Relaxed point defects in Nd2Ir2O7 (Cmc21)

Each is one defect in a periodic cell, named by the atoms that it adds and removes. Nearby atoms may have rearranged, and its site needn't be the most stable one. Unless it was free, the lattice is the bulk crystal's, which may come from another functional.

One O vacancy (Ir16Nd16O55, net moment 15.8 μB), relaxed in r2SCAN:
87
Lattice="7.8905 0 5.5279 -7.8905 0 5.5279 1.9726 -12.9067 0" pbc="T T T"
Nd 0.02 -11.634 1.359
Ir 1.98 -8.809 1.417
Ir -0.027 -1.399 1.408
Nd 1.893 -5.507 1.84
O 1.943 -1.398 1.917
O 3.953 -8.858 2.007
O 1.764 -10.527 2.421
O -0.572 -2.996 2.55
O 1.776 -7.611 2.991
O 4.047 -5.719 3.035
O -0.183 -5.605 3.021
O -1.724 -7.921 3.097
O -3.663 -0.367 3.133
O -0.48 -0.274 3.071
O -3.802 -5.742 3.279
O 1.937 -3.843 3.626
O 3.932 -11.763 3.658
Nd 5.911 -1.702 4.027
Ir 5.917 -11.449 4.135
Nd -2.044 -1.773 4.087
Ir -1.964 -11.495 4.153
Ir 1.942 -11.489 4.159
Ir 0 -4.071 4.216
Ir 3.888 -4.098 4.177
Nd 1.931 -1.204 4.199
Nd -3.891 -8.02 4.276
Nd 3.996 -7.889 4.259
Ir -4.054 -4.252 4.419
O 7.891 -11.293 4.608
Nd -0.007 -7.391 4.585
O -0.017 -11.427 4.651
O 5.891 -4.075 4.735
O -2.033 -4.106 4.912
O 3.772 -2.292 5.069
O 0.189 -2.378 5.22
O -5.366 -9.885 5.291
O -2.487 -9.879 5.292
O 2.511 -9.915 5.279
O 5.382 -9.842 5.282
O -4.283 -2.558 5.324
O -2.431 -12.693 5.77
O 2.382 -12.652 5.795
O -5.518 -12.634 5.814
O 5.568 -12.593 5.779
O 2.166 -7.298 5.784
O -5.648 -7.221 5.791
O 0.23 -5.265 5.777
O 8.062 -5.259 5.773
O 3.676 -4.994 5.849
O 5.769 -7.151 5.887
O -2.146 -7.127 5.886
O 5.923 -1.066 6.343
O 0.008 -9.015 6.4
O 7.909 -8.966 6.426
O -1.989 -1.156 6.413
Nd 3.962 -11.236 6.837
Nd -3.934 -11.235 6.854
Ir 1.962 -8.85 6.928
Ir -3.959 -1.435 6.936
Ir -0.006 -1.409 6.929
Ir 3.97 -1.39 6.864
Nd 0.007 -11.701 6.961
Ir -1.942 -8.783 6.955
Ir 5.958 -8.798 6.953
Nd 5.873 -4.963 7.005
Nd -1.917 -5.025 7.128
Nd 1.993 -5.529 7.366
O 2.007 -1.357 7.377
O 3.955 -8.865 7.505
O 4.556 -2.931 7.816
O -1.781 -10.55 7.887
O 1.783 -10.553 7.944
O 6.12 -10.587 7.889
O -3.431 -3.074 8.016
O -0.514 -3.008 8.057
O 1.797 -7.673 8.515
O -3.458 -0.193 8.514
O -1.722 -7.855 8.607
O -0.137 -5.611 8.554
O -0.365 -0.266 8.603
O 3.952 -11.74 9.186
O 1.98 -3.935 9.247
Ir 1.979 -11.477 9.692
Ir 0.012 -4.055 9.729
Nd 1.978 -1.207 9.709
Nd 0.024 -7.399 10.103
O 0.21 -2.361 10.745
